Relaxed structures from a DFT study of these cases:
- PH3 adsorbed on bare Si0.5Ge0.5(100), with buckled dimers (p(2×2))
- the reaction PH3 → PH2* + H* on bare Si0.5Ge0.5(100), with buckled dimers (p(2×2))

They can include metastable forms and reference structures, such as a clean host or a free molecule. Learned potentials proposed many of the starting structures, and made any amorphous part.

A slab (Ge28H19PSi28), relaxed in r2SCAN+rVV10 with the first 32 atoms held:
76
Lattice="11.0667 0 0 0 11.0667 0 0 0 27.5" pbc="T T F"
H 3.598 0.842 6.015
H 9.121 0.841 6.006
H 4.704 1.916 6.021
H 10.257 1.954 6.036
H 0.807 3.582 6.037
H 6.372 3.599 6.017
H 1.93 4.685 6.029
H 7.483 4.721 6.046
H 9.133 6.326 6.044
H 3.584 6.371 6
H 4.724 7.488 6.036
H 10.237 7.505 6.044
H 0.831 9.102 6.049
H 6.342 9.119 6.042
H 1.928 10.234 6.017
H 7.467 10.225 6.018
Ge 2.767 0 6.959
Ge 8.3 0 6.959
Si 0 2.767 6.959
Ge 5.533 2.767 6.959
Ge 2.767 5.533 6.959
Si 8.3 5.533 6.959
Si 0 8.3 6.959
Si 5.533 8.3 6.959
Si 1.383 1.383 8.343
Ge 6.917 1.383 8.343
Si 4.15 4.15 8.343
Ge 9.683 4.15 8.343
Si 1.383 6.917 8.343
Si 6.917 6.917 8.343
Ge 4.15 9.683 8.343
Ge 9.683 9.683 8.343
Si 2.712 2.826 9.675
Si 0.043 5.517 9.697
Ge 5.542 5.521 9.724
Ge 2.771 8.258 9.74
Si 8.243 8.321 9.689
Si 5.542 11.06 9.716
Ge 0.006 0.033 9.763
Ge 8.348 2.721 9.788
Ge 4.094 1.395 10.981
Ge 9.644 6.897 10.967
Si 1.409 9.675 11.047
Si 1.355 4.149 11.139
Si 6.948 4.141 11.059
Si 9.732 1.385 11.239
Ge 4.184 6.908 11.231
Ge 6.889 9.686 11.178
Ge 5.53 2.776 12.399
Si 8.27 5.543 12.36
Ge 11.03 8.31 12.359
Si 2.756 11.056 12.351
Si 0.045 2.77 12.579
Ge 2.718 5.515 12.626
Ge 8.344 11.057 12.648
Si 5.53 8.32 12.651
Si 1.517 1.344 13.817
Ge 9.609 4.199 13.875
Si 7.039 6.917 13.867
Si 9.694 9.514 13.917
Si 4.028 9.74 13.864
Ge 6.968 1.521 14.022
Ge 4.087 4.021 14.031
Ge 1.433 7.114 14.005
Si 4.835 0.709 14.634
Si 10.381 6.312 14.643
Si 6.204 4.877 14.662
Si 0.572 10.496 14.834
Ge 3.127 2.223 15.492
Ge 7.891 3.317 15.524
Ge 8.693 7.864 15.459
Ge 2.384 8.879 15.538
H 9.875 1.28 16.705
P 10.869 0.279 16.815
H 0.748 0.895 17.655
H 10.254 10.423 17.683

A slab (Ge28H19PSi28), relaxed in r2SCAN+rVV10 with the first 32 atoms held:
76
Lattice="11.0667 0 0 0 11.0667 0 0 0 27.5" pbc="T T F"
H 3.598 0.842 6.015
H 9.121 0.841 6.006
H 4.704 1.916 6.021
H 10.257 1.954 6.036
H 0.807 3.582 6.037
H 6.372 3.599 6.017
H 1.93 4.685 6.029
H 7.483 4.721 6.046
H 9.133 6.326 6.044
H 3.584 6.371 6
H 4.724 7.488 6.036
H 10.237 7.505 6.044
H 0.831 9.102 6.049
H 6.342 9.119 6.042
H 1.928 10.234 6.017
H 7.467 10.225 6.018
Ge 2.767 0 6.959
Ge 8.3 0 6.959
Si 0 2.767 6.959
Ge 5.533 2.767 6.959
Ge 2.767 5.533 6.959
Si 8.3 5.533 6.959
Si 0 8.3 6.959
Si 5.533 8.3 6.959
Si 1.383 1.383 8.343
Ge 6.917 1.383 8.343
Si 4.15 4.15 8.343
Ge 9.683 4.15 8.343
Si 1.383 6.917 8.343
Si 6.917 6.917 8.343
Ge 4.15 9.683 8.343
Ge 9.683 9.683 8.343
Si 2.712 2.823 9.672
Si 0.043 5.524 9.702
Ge 5.542 5.519 9.722
Ge 2.77 8.258 9.744
Si 8.242 8.321 9.685
Si 5.542 11.06 9.72
Ge 0.006 0.04 9.758
Ge 8.347 2.718 9.791
Ge 4.107 1.412 10.985
Ge 9.656 6.928 10.974
Si 1.423 9.703 11.04
Si 1.35 4.136 11.135
Si 6.961 4.156 11.056
Si 9.725 1.37 11.242
Ge 4.183 6.898 11.231
Ge 6.887 9.675 11.178
Si 8.295 5.547 12.348
Ge 5.554 2.779 12.403
Ge 0.014 8.338 12.364
Si 2.78 11.06 12.363
Si 0.037 2.754 12.577
Ge 2.727 5.482 12.617
Si 5.549 8.29 12.652
Ge 8.351 11.023 12.657
Si 1.485 1.324 13.842
Ge 9.571 4.171 13.84
Si 7.046 6.87 13.871
Ge 1.382 7.068 13.931
Si 4.033 9.694 13.863
Ge 6.957 1.483 14.021
Ge 4.074 3.985 14.038
Si 9.654 9.474 13.988
Si 6.203 4.824 14.636
Si 0.651 10.341 14.593
Si 4.833 0.658 14.662
Si 10.448 6.152 14.891
Ge 3.116 2.185 15.512
Ge 7.886 3.276 15.51
Ge 8.672 7.801 15.53
Ge 2.355 8.818 15.463
H 1.154 4.262 16.683
P 0.172 5.267 16.849
H 10.308 4.626 17.691
H 0.813 6.15 17.738

A slab (Ge28H19PSi28), relaxed in r2SCAN+rVV10 with the first 32 atoms held:
76
Lattice="11.0667 0 0 0 11.0667 0 0 0 27.5" pbc="T T F"
H 3.598 0.842 6.015
H 9.121 0.841 6.006
H 4.704 1.916 6.021
H 10.257 1.954 6.036
H 0.807 3.582 6.037
H 6.372 3.599 6.017
H 1.93 4.685 6.029
H 7.483 4.721 6.046
H 9.133 6.326 6.044
H 3.584 6.371 6
H 4.724 7.488 6.036
H 10.237 7.505 6.044
H 0.831 9.102 6.049
H 6.342 9.119 6.042
H 1.928 10.234 6.017
H 7.467 10.225 6.018
Ge 2.767 0 6.959
Ge 8.3 0 6.959
Si 0 2.767 6.959
Ge 5.533 2.767 6.959
Ge 2.767 5.533 6.959
Si 8.3 5.533 6.959
Si 0 8.3 6.959
Si 5.533 8.3 6.959
Si 1.383 1.383 8.343
Ge 6.917 1.383 8.343
Si 4.15 4.15 8.343
Ge 9.683 4.15 8.343
Si 1.383 6.917 8.343
Si 6.917 6.917 8.343
Ge 4.15 9.683 8.343
Ge 9.683 9.683 8.343
Si 2.711 2.824 9.67
Si 0.045 5.521 9.703
Ge 5.542 5.527 9.718
Ge 2.769 8.257 9.743
Si 8.242 8.322 9.687
Si 5.54 11.061 9.717
Ge 0.004 0.032 9.762
Ge 8.348 2.72 9.79
Ge 4.107 1.415 10.981
Si 6.959 4.164 11.048
Ge 9.652 6.92 10.974
Si 1.423 9.694 11.048
Si 1.35 4.134 11.139
Si 9.731 1.375 11.242
Ge 4.176 6.894 11.232
Ge 6.887 9.678 11.176
Ge 5.566 2.79 12.376
Si 8.291 5.551 12.359
Ge 0 8.321 12.382
Si 2.781 11.055 12.352
Si 0.05 2.748 12.586
Ge 2.738 5.463 12.627
Si 5.533 8.299 12.644
Ge 8.343 11.043 12.65
Si 4.02 9.715 13.831
Si 1.51 1.319 13.853
Ge 6.923 1.518 13.949
Ge 9.588 4.156 13.883
Si 7.022 6.881 13.86
Ge 4.083 3.949 14.037
Ge 1.419 7.037 13.999
Si 9.654 9.506 13.979
Si 6.196 4.825 14.628
Si 0.664 10.345 14.597
Si 10.367 6.252 14.679
Si 4.92 0.555 14.874
Ge 7.859 3.264 15.51
Ge 8.667 7.816 15.473
Ge 2.377 8.833 15.457
Ge 3.125 2.178 15.563
H 6.689 9.755 16.718
P 5.694 10.755 16.844
H 6.316 0.606 17.713
H 4.757 10.134 17.692

A slab (Ge28H19PSi28), relaxed in r2SCAN+rVV10 with the first 32 atoms held:
76
Lattice="11.0667 0 0 0 11.0667 0 0 0 27.5" pbc="T T F"
H 3.598 0.842 6.015
H 9.121 0.841 6.006
H 4.704 1.916 6.021
H 10.257 1.954 6.036
H 0.807 3.582 6.037
H 6.372 3.599 6.017
H 1.93 4.685 6.029
H 7.483 4.721 6.046
H 9.133 6.326 6.044
H 3.584 6.371 6
H 4.724 7.488 6.036
H 10.237 7.505 6.044
H 0.831 9.102 6.049
H 6.342 9.119 6.042
H 1.928 10.234 6.017
H 7.467 10.225 6.018
Ge 2.767 0 6.959
Ge 8.3 0 6.959
Si 0 2.767 6.959
Ge 5.533 2.767 6.959
Ge 2.767 5.533 6.959
Si 8.3 5.533 6.959
Si 0 8.3 6.959
Si 5.533 8.3 6.959
Si 1.383 1.383 8.343
Ge 6.917 1.383 8.343
Si 4.15 4.15 8.343
Ge 9.683 4.15 8.343
Si 1.383 6.917 8.343
Si 6.917 6.917 8.343
Ge 4.15 9.683 8.343
Ge 9.683 9.683 8.343
Si 2.711 2.823 9.671
Si 0.045 5.521 9.704
Ge 5.543 5.526 9.718
Ge 2.77 8.255 9.743
Si 8.244 8.32 9.687
Si 5.541 11.061 9.718
Ge 0.005 0.032 9.761
Ge 8.349 2.719 9.79
Ge 4.109 1.416 10.982
Si 6.961 4.164 11.047
Ge 9.654 6.919 10.977
Si 1.423 9.692 11.046
Si 1.351 4.134 11.14
Si 9.732 1.374 11.243
Ge 4.178 6.893 11.233
Ge 6.888 9.677 11.176
Si 2.782 11.053 12.348
Ge 5.568 2.79 12.378
Si 8.293 5.548 12.361
Ge 0.005 8.32 12.384
Si 0.05 2.747 12.586
Ge 2.739 5.462 12.628
Si 5.536 8.298 12.645
Ge 8.344 11.04 12.651
Si 1.509 1.316 13.849
Si 4.02 9.713 13.829
Ge 9.589 4.153 13.885
Si 7.024 6.878 13.862
Ge 6.925 1.517 13.951
Ge 4.083 3.947 14.038
Ge 1.422 7.036 14.003
Si 9.655 9.502 13.982
Si 6.196 4.823 14.629
Si 0.664 10.341 14.595
Si 10.371 6.248 14.682
Si 4.914 0.558 14.868
Ge 7.86 3.263 15.515
Ge 8.671 7.809 15.475
Ge 2.38 8.834 15.461
Ge 3.122 2.175 15.559
H 6.668 9.752 16.703
P 5.673 10.75 16.838
H 6.286 0.59 17.723
H 4.734 10.12 17.677

A slab (Ge28H19PSi28), relaxed in r2SCAN+rVV10 with the first 32 atoms held:
76
Lattice="11.0667 0 0 0 11.0667 0 0 0 27.5" pbc="T T F"
H 3.598 0.842 6.015
H 9.121 0.841 6.006
H 4.704 1.916 6.021
H 10.257 1.954 6.036
H 0.807 3.582 6.037
H 6.372 3.599 6.017
H 1.93 4.685 6.029
H 7.483 4.721 6.046
H 9.133 6.326 6.044
H 3.584 6.371 6
H 4.724 7.488 6.036
H 10.237 7.505 6.044
H 0.831 9.102 6.049
H 6.342 9.119 6.042
H 1.928 10.234 6.017
H 7.467 10.225 6.018
Ge 2.767 0 6.959
Ge 8.3 0 6.959
Si 0 2.767 6.959
Ge 5.533 2.767 6.959
Ge 2.767 5.533 6.959
Si 8.3 5.533 6.959
Si 0 8.3 6.959
Si 5.533 8.3 6.959
Si 1.383 1.383 8.343
Ge 6.917 1.383 8.343
Si 4.15 4.15 8.343
Ge 9.683 4.15 8.343
Si 1.383 6.917 8.343
Si 6.917 6.917 8.343
Ge 4.15 9.683 8.343
Ge 9.683 9.683 8.343
Si 2.711 2.824 9.674
Si 0.045 5.523 9.701
Ge 5.543 5.518 9.723
Ge 2.77 8.259 9.742
Si 8.244 8.323 9.689
Si 5.541 11.052 9.712
Ge 0.005 0.034 9.766
Ge 8.349 2.72 9.787
Ge 4.091 1.381 10.971
Ge 9.638 6.901 10.974
Si 1.352 4.148 11.14
Si 6.942 4.13 11.056
Si 1.408 9.675 11.052
Si 9.735 1.388 11.242
Ge 4.186 6.909 11.228
Ge 6.897 9.693 11.179
Si 8.264 5.543 12.35
Ge 5.509 2.756 12.373
Ge 11.039 8.318 12.385
Si 2.753 11.05 12.364
Si 0.034 2.781 12.588
Ge 2.732 5.5 12.619
Si 5.546 8.315 12.643
Ge 8.337 0.012 12.658
Si 7.055 6.904 13.836
Si 1.508 1.369 13.853
Ge 9.586 4.206 13.883
Si 4.057 9.74 13.853
Ge 6.972 1.564 14.027
Ge 4.131 3.991 13.957
Ge 1.437 7.079 14.007
Si 9.664 9.546 13.979
Si 4.854 0.719 14.627
Si 0.667 10.399 14.623
Si 10.374 6.309 14.652
Si 6.129 4.989 14.875
Ge 3.157 2.243 15.5
Ge 8.675 7.854 15.46
Ge 2.391 8.879 15.477
Ge 7.896 3.328 15.585
H 4.37 6.863 16.719
P 5.355 5.854 16.843
H 4.721 4.939 17.704
H 6.292 6.467 17.698

A slab (Ge28H19PSi28), relaxed in r2SCAN+rVV10 with the first 32 atoms held:
76
Lattice="11.0667 0 0 0 11.0667 0 0 0 27.5" pbc="T T F"
H 3.598 0.842 6.015
H 9.121 0.841 6.006
H 4.704 1.916 6.021
H 10.257 1.954 6.036
H 0.807 3.582 6.037
H 6.372 3.599 6.017
H 1.93 4.685 6.029
H 7.483 4.721 6.046
H 9.133 6.326 6.044
H 3.584 6.371 6
H 4.724 7.488 6.036
H 10.237 7.505 6.044
H 0.831 9.102 6.049
H 6.342 9.119 6.042
H 1.928 10.234 6.017
H 7.467 10.225 6.018
Ge 2.767 0 6.959
Ge 8.3 0 6.959
Si 0 2.767 6.959
Ge 5.533 2.767 6.959
Ge 2.767 5.533 6.959
Si 8.3 5.533 6.959
Si 0 8.3 6.959
Si 5.533 8.3 6.959
Si 1.383 1.383 8.343
Ge 6.917 1.383 8.343
Si 4.15 4.15 8.343
Ge 9.683 4.15 8.343
Si 1.383 6.917 8.343
Si 6.917 6.917 8.343
Ge 4.15 9.683 8.343
Ge 9.683 9.683 8.343
Si 2.711 2.824 9.671
Si 0.045 5.521 9.704
Ge 5.542 5.527 9.718
Ge 2.769 8.256 9.743
Si 8.242 8.322 9.687
Si 5.54 11.062 9.717
Ge 0.005 0.032 9.762
Ge 8.348 2.72 9.79
Ge 4.108 1.416 10.982
Si 6.96 4.165 11.048
Ge 9.653 6.921 10.974
Si 1.424 9.695 11.048
Si 1.35 4.135 11.14
Si 9.731 1.375 11.242
Ge 4.176 6.894 11.232
Ge 6.886 9.679 11.175
Ge 5.565 2.793 12.377
Si 8.292 5.552 12.359
Ge 0 8.324 12.383
Si 2.781 11.058 12.351
Si 0.049 2.748 12.587
Ge 2.737 5.464 12.627
Si 5.532 8.3 12.644
Ge 8.342 11.044 12.65
Si 4.019 9.718 13.831
Si 1.506 1.317 13.853
Ge 6.923 1.521 13.948
Ge 9.586 4.157 13.882
Si 7.018 6.879 13.858
Ge 4.079 3.948 14.039
Ge 1.42 7.04 14
Si 9.651 9.508 13.978
Si 6.191 4.825 14.629
Si 0.659 10.345 14.598
Si 10.367 6.255 14.675
Si 4.92 0.558 14.876
Ge 7.858 3.267 15.512
Ge 8.665 7.813 15.469
Ge 2.376 8.836 15.458
Ge 3.121 2.177 15.565
H 6.714 9.75 16.668
P 5.706 10.732 16.827
H 6.314 0.562 17.727
H 4.779 10.069 17.654
